Relaxed structures from a DFT study of Ag on Mo's site at the 1/2⟨111⟩ 71° mixed dislocation in Mo (Im-3m)

They can include metastable forms and reference structures, such as a clean host or a free molecule. Learned potentials proposed many of the starting structures, and made any amorphous part.

The defect in the dipole's cell (AgMo608), relaxed in PBEsol with the first 414 atoms held:
609
Lattice="37.2058 0 -0.4518 1.2365 31.0146 0.4354 0 0 8.1315" pbc="T T T"
Mo 25.064 1.937 -0.149
Mo 32.927 1.933 -0.083
Mo 28.993 4.07 -0.117
Mo 36.82 4.25 -0.085
Mo 21.181 4.267 -0.144
Mo 25.13 6.333 -0.12
Mo 32.86 6.316 -0.112
Mo 17.371 6.608 -0.111
Mo 28.992 8.49 -0.117
Mo 36.648 8.634 -0.127
Mo 21.357 8.67 -0.1
Mo 32.789 10.741 -0.128
Mo 25.204 10.775 -0.101
Mo 21.506 13.174 -0.055
Mo 13.905 9.036 0.001
Mo 17.725 11.089 -0.047
Mo 14.124 13.567 0.037
Mo 17.855 15.637 0.018
Mo 10.41 11.468 0.111
Mo 10.399 15.875 0.106
Mo 6.924 9.01 0.228
Mo 6.688 13.537 0.182
Mo 22.271 30.952 0.219
Mo 3.434 6.584 0.337
Mo 3.089 11.046 0.273
Mo 3.693 2.279 0.429
Mo 7.634 4.643 0.438
Mo 38.205 30.953 0.424
Mo 7.77 0.3 0.521
Mo 15.705 0.194 0.643
Mo 11.747 2.535 0.604
Mo 19.779 2.158 0.719
Mo 15.888 4.507 0.737
Mo 11.963 6.821 0.708
Mo 27.685 1.873 0.775
Mo 35.569 2.031 0.842
Mo 31.592 4.093 0.797
Mo 23.794 4.17 0.767
Mo 27.705 6.286 0.785
Mo 35.445 6.386 0.794
Mo 19.969 6.503 0.786
Mo 31.546 8.502 0.784
Mo 23.896 8.584 0.795
Mo 16.336 8.886 0.841
Mo 27.727 10.72 0.792
Mo 35.31 10.815 0.764
Mo 20.198 10.967 0.831
Mo 23.987 13.062 0.827
Mo 16.582 13.432 0.902
Mo 20.321 15.509 0.894
Mo 5.072 28.987 0.946
Mo 9.275 9.206 1.041
Mo 12.848 11.391 0.952
Mo 9.16 13.642 1.036
Mo 12.898 15.846 0.98
Mo 16.654 17.957 0.961
Mo 9.136 18.08 1.014
Mo 20.443 20.052 0.958
Mo 5.331 20.204 1.024
Mo 12.914 20.298 0.997
Mo 16.745 22.435 0.993
Mo 9.094 22.517 1.004
Mo 20.672 24.516 1.003
Mo 5.196 24.632 0.994
Mo 12.935 24.733 1.003
Mo 16.847 26.849 1.021
Mo 9.049 26.926 0.991
Mo 12.955 29.146 1.013
Mo 5.542 11.198 1.137
Mo 5.418 15.718 1.07
Mo 20.862 28.861 1.069
Mo 24.936 30.825 1.146
Mo 6.079 6.699 1.244
Mo 1.978 8.735 1.219
Mo 1.771 13.242 1.159
Mo 2.253 4.361 1.279
Mo 2.436 0.066 1.365
Mo 6.379 2.417 1.367
Mo 10.411 0.344 1.469
Mo 10.405 4.759 1.465
Mo 18.37 0.067 1.57
Mo 22.428 2.039 1.639
Mo 14.434 2.425 1.569
Mo 30.302 1.872 1.702
Mo 26.396 4.1 1.68
Mo 34.199 4.157 1.712
Mo 18.549 4.379 1.656
Mo 30.28 6.28 1.691
Mo 22.553 6.41 1.687
Mo 14.726 6.717 1.691
Mo 26.442 8.519 1.693
Mo 34.1 8.553 1.686
Mo 18.83 8.77 1.719
Mo 30.258 10.707 1.687
Mo 22.694 10.862 1.719
Mo 15.277 11.234 1.798
Mo 19.039 13.299 1.776
Mo 19.135 17.845 1.843
Mo 11.562 9.219 1.891
Mo 11.65 13.653 1.893
Mo 7.902 15.827 1.942
Mo 15.384 15.757 1.855
Mo 11.649 18.09 1.903
Mo 15.437 20.244 1.889
Mo 7.852 20.278 1.916
Mo 19.283 22.349 1.888
Mo 11.648 22.529 1.905
Mo 7.78 24.703 1.9
Mo 15.511 24.686 1.909
Mo 19.46 26.752 1.932
Mo 11.648 26.949 1.905
Mo 7.714 29.086 1.871
Mo 15.577 29.082 1.937
Mo 7.973 11.368 1.982
Mo 4.231 13.387 2.03
Mo 0.83 6.478 2.149
Mo 4.482 8.855 2.097
Mo 0.609 10.919 2.105
Mo 1.02 2.149 2.216
Mo 4.919 4.491 2.198
Mo 8.834 6.815 2.218
Mo 5.109 0.192 2.293
Mo 9.07 2.532 2.331
Mo 13.05 0.301 2.416
Mo 17.114 2.289 2.507
Mo 13.177 4.653 2.495
Mo 25.064 1.937 2.562
Mo 32.927 1.933 2.628
Mo 28.993 4.07 2.593
Mo 36.82 4.25 2.625
Mo 21.181 4.267 2.567
Mo 25.13 6.333 2.59
Mo 32.86 6.316 2.599
Mo 17.371 6.608 2.6
Mo 28.992 8.49 2.594
Mo 36.648 8.634 2.584
Mo 21.357 8.67 2.61
Mo 32.789 10.741 2.583
Mo 25.204 10.775 2.61
Mo 13.905 9.036 2.712
Mo 17.725 11.089 2.663
Mo 21.506 13.174 2.656
Mo 14.124 13.567 2.748
Mo 17.855 15.637 2.729
Mo 10.41 11.467 2.822
Mo 10.399 15.875 2.816
Mo 6.629 18.014 2.839
Mo 14.158 18.044 2.789
Mo 17.947 20.157 2.78
Mo 10.383 20.311 2.812
Mo 6.541 22.465 2.813
Mo 14.199 22.5 2.805
Mo 18.088 24.609 2.811
Mo 10.36 24.739 2.807
Mo 6.441 26.862 2.786
Mo 14.244 26.919 2.819
Mo 10.339 29.147 2.796
Mo 6.924 9.01 2.939
Mo 6.688 13.537 2.893
Mo 18.212 28.98 2.86
Mo 22.271 30.952 2.93
Mo 3.434 6.584 3.047
Mo 3.089 11.046 2.983
Mo 3.693 2.279 3.139
Mo 7.634 4.643 3.148
Mo 38.205 30.953 3.135
Mo 7.77 0.3 3.232
Mo 11.747 2.535 3.315
Mo 15.705 0.194 3.353
Mo 19.779 2.158 3.43
Mo 15.888 4.507 3.448
Mo 11.963 6.821 3.419
Mo 27.685 1.873 3.485
Mo 31.592 4.093 3.508
Mo 23.794 4.17 3.477
Mo 27.705 6.286 3.495
Mo 35.445 6.386 3.505
Mo 19.969 6.503 3.497
Mo 31.546 8.502 3.495
Mo 23.896 8.584 3.505
Mo 27.727 10.72 3.502
Mo 35.31 10.815 3.475
Mo 20.198 10.967 3.542
Mo 23.987 13.062 3.537
Mo 35.569 2.031 3.553
Mo 16.336 8.886 3.552
Mo 16.582 13.432 3.612
Mo 20.321 15.509 3.605
Mo 12.848 11.391 3.662
Mo 9.16 13.642 3.746
Mo 12.898 15.846 3.691
Mo 16.654 17.957 3.672
Mo 9.136 18.08 3.725
Mo 20.443 20.052 3.668
Mo 5.331 20.204 3.735
Mo 12.914 20.298 3.707
Mo 16.745 22.435 3.704
Mo 9.094 22.517 3.714
Mo 20.672 24.516 3.713
Mo 5.196 24.632 3.704
Mo 12.935 24.733 3.714
Mo 16.847 26.849 3.732
Mo 9.049 26.926 3.701
Mo 5.072 28.987 3.657
Mo 12.955 29.146 3.724
Mo 9.274 9.205 3.752
Mo 5.542 11.198 3.848
Mo 5.418 15.718 3.78
Mo 20.862 28.861 3.78
Mo 1.978 8.735 3.929
Mo 1.771 13.242 3.869
Mo 24.936 30.825 3.857
Mo 2.253 4.361 3.99
Mo 6.079 6.699 3.954
Mo 2.436 0.066 4.075
Mo 6.379 2.417 4.078
Mo 10.411 0.344 4.179
Mo 10.405 4.759 4.176
Mo 18.37 0.067 4.28
Mo 22.428 2.039 4.349
Mo 14.434 2.425 4.279
Mo 30.302 1.872 4.413
Mo 26.396 4.1 4.39
Mo 34.199 4.157 4.423
Mo 18.549 4.379 4.367
Mo 30.28 6.28 4.402
Mo 22.553 6.41 4.398
Mo 14.726 6.717 4.402
Mo 26.442 8.519 4.404
Mo 34.1 8.553 4.396
Mo 18.83 8.77 4.429
Mo 30.258 10.707 4.397
Mo 22.694 10.862 4.429
Mo 15.277 11.234 4.509
Mo 19.039 13.299 4.487
Mo 11.562 9.219 4.602
Mo 11.65 13.653 4.603
Mo 15.384 15.757 4.565
Mo 19.135 17.845 4.553
Mo 11.649 18.09 4.613
Mo 15.437 20.244 4.6
Mo 7.852 20.278 4.627
Mo 19.283 22.349 4.599
Mo 11.648 22.529 4.616
Mo 7.78 24.703 4.61
Mo 15.511 24.686 4.619
Mo 19.46 26.752 4.642
Mo 11.648 26.949 4.616
Mo 7.714 29.086 4.581
Mo 15.577 29.082 4.647
Mo 7.973 11.368 4.693
Mo 4.231 13.387 4.741
Mo 7.902 15.827 4.653
Mo 4.482 8.855 4.808
Mo 0.609 10.919 4.816
Mo 1.02 2.149 4.926
Mo 4.919 4.491 4.909
Mo 0.83 6.478 4.86
Mo 8.834 6.815 4.928
Mo 5.109 0.192 5.004
Mo 9.07 2.532 5.041
Mo 13.05 0.301 5.126
Mo 17.114 2.289 5.218
Mo 13.177 4.653 5.205
Mo 25.064 1.937 5.272
Mo 32.927 1.933 5.338
Mo 28.993 4.07 5.304
Mo 36.82 4.25 5.336
Mo 21.181 4.267 5.277
Mo 25.13 6.333 5.301
Mo 32.86 6.316 5.309
Mo 17.371 6.608 5.31
Mo 28.992 8.49 5.304
Mo 36.648 8.634 5.294
Mo 21.357 8.67 5.321
Mo 32.788 10.741 5.293
Mo 25.204 10.775 5.32
Mo 13.905 9.036 5.422
Mo 17.725 11.089 5.374
Mo 21.506 13.174 5.366
Mo 17.855 15.637 5.439
Mo 10.41 11.467 5.532
Mo 14.124 13.567 5.459
Mo 10.399 15.875 5.527
Mo 14.158 18.044 5.5
Mo 17.947 20.157 5.49
Mo 10.383 20.311 5.522
Mo 6.541 22.465 5.524
Mo 14.199 22.5 5.516
Mo 18.088 24.609 5.522
Mo 10.36 24.739 5.518
Mo 6.441 26.862 5.497
Mo 14.244 26.919 5.529
Mo 10.339 29.147 5.507
Mo 6.924 9.01 5.649
Mo 6.688 13.537 5.603
Mo 6.629 18.014 5.55
Mo 18.212 28.98 5.57
Mo 22.271 30.952 5.64
Mo 3.089 11.046 5.694
Mo 3.693 2.279 5.85
Mo 3.434 6.584 5.758
Mo 38.205 30.953 5.845
Mo 7.77 0.3 5.942
Mo 7.634 4.642 5.859
Mo 11.747 2.535 6.025
Mo 15.705 0.194 6.064
Mo 19.779 2.158 6.14
Mo 11.963 6.821 6.129
Mo 27.685 1.873 6.196
Mo 31.592 4.093 6.218
Mo 23.794 4.17 6.188
Mo 15.888 4.507 6.158
Mo 27.705 6.286 6.206
Mo 35.445 6.386 6.215
Mo 19.969 6.503 6.207
Mo 31.546 8.502 6.205
Mo 23.896 8.584 6.216
Mo 27.727 10.72 6.213
Mo 35.31 10.815 6.185
Mo 23.987 13.062 6.248
Mo 35.569 2.031 6.263
Mo 16.336 8.886 6.262
Mo 20.198 10.967 6.252
Mo 16.582 13.432 6.323
Mo 20.321 15.509 6.315
Mo 12.848 11.39 6.373
Mo 12.898 15.846 6.401
Mo 16.654 17.957 6.382
Mo 9.136 18.08 6.435
Mo 20.443 20.052 6.379
Mo 5.331 20.204 6.445
Mo 12.914 20.298 6.418
Mo 16.745 22.435 6.415
Mo 9.094 22.517 6.425
Mo 20.672 24.516 6.424
Mo 5.196 24.632 6.415
Mo 12.935 24.733 6.424
Mo 16.847 26.849 6.442
Mo 9.049 26.926 6.412
Mo 5.072 28.987 6.367
Mo 12.955 29.146 6.434
Mo 9.274 9.206 6.463
Mo 9.16 13.642 6.457
Mo 5.418 15.718 6.491
Mo 20.862 28.861 6.49
Mo 1.978 8.735 6.64
Mo 5.542 11.198 6.558
Mo 1.771 13.242 6.58
Mo 24.936 30.826 6.567
Mo 2.253 4.361 6.7
Mo 6.079 6.699 6.665
Mo 2.436 0.066 6.786
Mo 6.379 2.417 6.789
Mo 10.411 0.344 6.89
Mo 10.405 4.758 6.887
Mo 18.37 0.067 6.991
Mo 14.434 2.425 6.99
Mo 30.302 1.872 7.124
Mo 22.428 2.039 7.06
Mo 26.396 4.1 7.101
Mo 34.199 4.157 7.134
Mo 18.549 4.379 7.078
Mo 30.28 6.28 7.113
Mo 22.553 6.41 7.109
Mo 14.726 6.717 7.113
Mo 26.442 8.519 7.115
Mo 34.1 8.553 7.107
Mo 18.83 8.77 7.14
Mo 30.258 10.707 7.108
Mo 22.694 10.862 7.14
Mo 15.277 11.234 7.22
Mo 19.039 13.299 7.198
Mo 11.562 9.219 7.313
Mo 11.65 13.653 7.314
Mo 15.384 15.757 7.276
Mo 19.135 17.845 7.264
Mo 11.649 18.09 7.324
Mo 15.437 20.244 7.311
Mo 7.852 20.278 7.338
Mo 19.283 22.349 7.31
Mo 11.648 22.529 7.327
Mo 7.78 24.703 7.321
Mo 15.511 24.686 7.33
Mo 11.648 26.949 7.327
Mo 7.714 29.086 7.292
Mo 7.973 11.368 7.404
Mo 7.902 15.827 7.364
Mo 19.46 26.752 7.353
Mo 15.577 29.082 7.358
Mo 4.482 8.855 7.519
Mo 0.609 10.919 7.527
Mo 4.231 13.387 7.452
Mo 1.02 2.149 7.637
Mo 4.919 4.491 7.62
Mo 0.83 6.478 7.571
Mo 8.834 6.815 7.639
Mo 5.109 0.192 7.715
Mo 13.05 0.301 7.837
Mo 9.07 2.532 7.752
Mo 17.114 2.289 7.929
Mo 13.177 4.653 7.916
Mo 14.158 18.044 8.211
Mo 17.947 20.157 8.201
Mo 10.383 20.311 8.233
Mo 6.541 22.465 8.235
Mo 14.199 22.5 8.227
Mo 18.088 24.609 8.233
Mo 10.36 24.739 8.229
Mo 6.441 26.862 8.208
Mo 14.244 26.919 8.24
Mo 10.339 29.147 8.218
Mo 6.629 18.014 8.261
Mo 18.212 28.98 8.281
Mo 36.504 13.108 -0.168
Mo 32.738 15.193 -0.15
Mo 28.991 12.93 -0.114
Mo 25.258 15.264 -0.067
Mo 21.604 17.72 0.011
Mo 25.367 19.786 -0.011
Mo 21.811 22.248 0.069
Mo 25.906 24.305 0.091
Mo 22.091 26.64 0.131
Mo 2.95 15.58 0.202
Mo 26.203 28.597 0.217
Mo 30.221 26.263 0.308
Mo 30.231 30.676 0.317
Mo 34.261 28.599 0.42
Mo 34.549 24.302 0.552
Mo 35.221 15.301 0.722
Mo 35.107 19.811 0.669
Mo 31.504 12.94 0.775
Mo 27.744 15.177 0.809
Mo 31.481 17.372 0.757
Mo 27.801 19.641 0.826
Ag 31.387 21.885 0.79
Mo 24.062 17.587 0.885
Mo 24.308 22.133 0.944
Mo 1.46 22.283 1.028
Mo 24.749 26.515 1.048
Mo 1.179 26.656 0.963
Mo 1.666 17.774 1.087
Mo 28.627 24.213 1.075
Mo 28.891 28.484 1.177
Mo 32.993 26.355 1.341
Mo 32.871 30.718 1.265
Mo 36.947 28.736 1.359
Mo 37.556 19.968 1.524
Mo 37.206 24.434 1.458
Mo 37.693 15.435 1.591
Mo 33.954 17.476 1.62
Mo 33.815 21.984 1.633
Mo 26.482 12.975 1.709
Mo 34.011 13.004 1.661
Mo 30.241 15.146 1.683
Mo 26.523 17.459 1.748
Mo 30.228 19.535 1.686
Mo 22.787 15.382 1.77
Mo 22.918 19.93 1.834
Mo 26.746 21.989 1.789
Mo 3.995 22.384 1.917
Mo 23.268 24.41 1.897
Mo 3.82 26.768 1.875
Mo 4.139 17.907 1.961
Mo 27.454 26.373 1.999
Mo 23.525 28.731 1.99
Mo 27.59 30.719 2.081
Mo 31.569 28.483 2.16
Mo 35.532 30.825 2.205
Mo 31.778 24.168 2.259
Mo 35.713 26.52 2.301
Mo 36.187 22.156 2.424
Mo 36.503 13.111 2.542
Mo 36.412 17.626 2.478
Mo 32.667 19.659 2.514
Mo 28.991 12.929 2.596
Mo 32.739 15.193 2.562
Mo 25.258 15.264 2.643
Mo 28.993 17.364 2.608
Mo 29.125 21.813 2.561
Mo 21.603 17.72 2.721
Mo 25.371 19.788 2.699
Mo 2.414 28.869 2.735
Mo 21.811 22.249 2.779
Mo 25.907 24.303 2.804
Mo 2.605 24.541 2.805
Mo 22.091 26.64 2.841
Mo 2.952 15.579 2.912
Mo 2.831 20.098 2.851
Mo 26.206 28.595 2.928
Mo 30.229 26.257 3.011
Mo 30.23 30.676 3.026
Mo 34.26 28.598 3.126
Mo 34.552 24.322 3.266
Mo 35.223 15.298 3.434
Mo 35.109 19.803 3.383
Mo 31.504 12.941 3.486
Mo 27.742 15.172 3.52
Mo 31.482 17.373 3.47
Mo 27.801 19.635 3.539
Mo 31.398 21.803 3.504
Mo 24.064 17.588 3.596
Mo 24.304 22.132 3.654
Mo 1.463 22.282 3.744
Mo 1.18 26.655 3.674
Mo 1.665 17.774 3.799
Mo 28.671 24.198 3.774
Mo 24.749 26.514 3.759
Mo 28.892 28.487 3.887
Mo 32.996 26.373 4.045
Mo 32.87 30.718 3.975
Mo 36.947 28.737 4.069
Mo 37.555 19.971 4.235
Mo 37.203 24.433 4.17
Mo 37.694 15.435 4.301
Mo 33.948 17.487 4.324
Mo 33.722 21.995 4.312
Mo 26.483 12.977 4.421
Mo 34.01 13.002 4.37
Mo 30.24 15.146 4.393
Mo 30.238 19.555 4.393
Mo 22.787 15.383 4.48
Mo 26.523 17.453 4.457
Mo 22.916 19.928 4.543
Mo 26.756 21.988 4.481
Mo 3.992 22.384 4.628
Mo 23.268 24.413 4.607
Mo 3.82 26.768 4.585
Mo 4.139 17.907 4.672
Mo 27.465 26.365 4.707
Mo 23.526 28.731 4.701
Mo 27.59 30.72 4.792
Mo 31.775 24.235 4.942
Mo 31.569 28.489 4.871
Mo 35.531 30.823 4.917
Mo 35.715 26.522 5.015
Mo 36.148 22.159 5.136
Mo 36.409 17.624 5.192
Mo 32.671 19.645 5.24
Mo 28.992 12.928 5.309
Mo 36.503 13.11 5.253
Mo 32.741 15.192 5.273
Mo 28.998 17.377 5.321
Mo 29.092 21.784 5.287
Mo 25.256 15.263 5.355
Mo 21.604 17.72 5.432
Mo 25.368 19.789 5.407
Mo 2.413 28.868 5.446
Mo 21.81 22.247 5.49
Mo 25.915 24.301 5.513
Mo 2.604 24.542 5.518
Mo 2.951 15.58 5.623
Mo 2.83 20.097 5.564
Mo 22.092 26.64 5.552
Mo 26.206 28.596 5.637
Mo 30.223 26.276 5.723
Mo 30.231 30.676 5.738
Mo 34.261 28.599 5.838
Mo 34.552 24.315 5.974
Mo 35.223 15.296 6.142
Mo 35.103 19.816 6.086
Mo 31.504 12.941 6.196
Mo 27.744 15.176 6.229
Mo 31.477 17.376 6.179
Mo 31.356 21.85 6.18
Mo 24.062 17.588 6.305
Mo 27.794 19.629 6.252
Mo 24.303 22.134 6.358
Mo 1.178 26.655 6.385
Mo 1.664 17.774 6.508
Mo 1.46 22.283 6.45
Mo 28.698 24.191 6.488
Mo 24.751 26.512 6.468
Mo 28.889 28.487 6.599
Mo 32.873 30.72 6.686
Mo 33.009 26.38 6.762
Mo 36.946 28.737 6.781
Mo 37.552 19.97 6.945
Mo 37.2 24.431 6.88
Mo 37.692 15.435 7.013
Mo 33.954 17.477 7.038
Mo 33.689 21.994 7.037
Mo 26.482 12.976 7.132
Mo 34.012 13.003 7.083
Mo 30.241 15.146 7.104
Mo 30.245 19.576 7.113
Mo 22.786 15.382 7.191
Mo 26.52 17.455 7.17
Mo 26.721 21.981 7.193
Mo 22.915 19.929 7.254
Mo 3.994 22.384 7.339
Mo 23.266 24.413 7.319
Mo 3.82 26.769 7.297
Mo 4.139 17.906 7.383
Mo 27.46 26.371 7.413
Mo 23.526 28.731 7.411
Mo 27.59 30.719 7.503
Mo 31.737 24.248 7.605
Mo 31.571 28.487 7.583
Mo 35.532 30.825 7.626
Mo 35.713 26.518 7.727
Mo 36.164 22.159 7.832
Mo 36.409 17.629 7.899
Mo 32.684 19.631 7.939
Mo 28.992 17.369 8.025
Mo 29.012 21.805 7.982
Mo 2.605 24.541 8.226
Mo 2.414 28.869 8.157
Mo 2.828 20.099 8.272
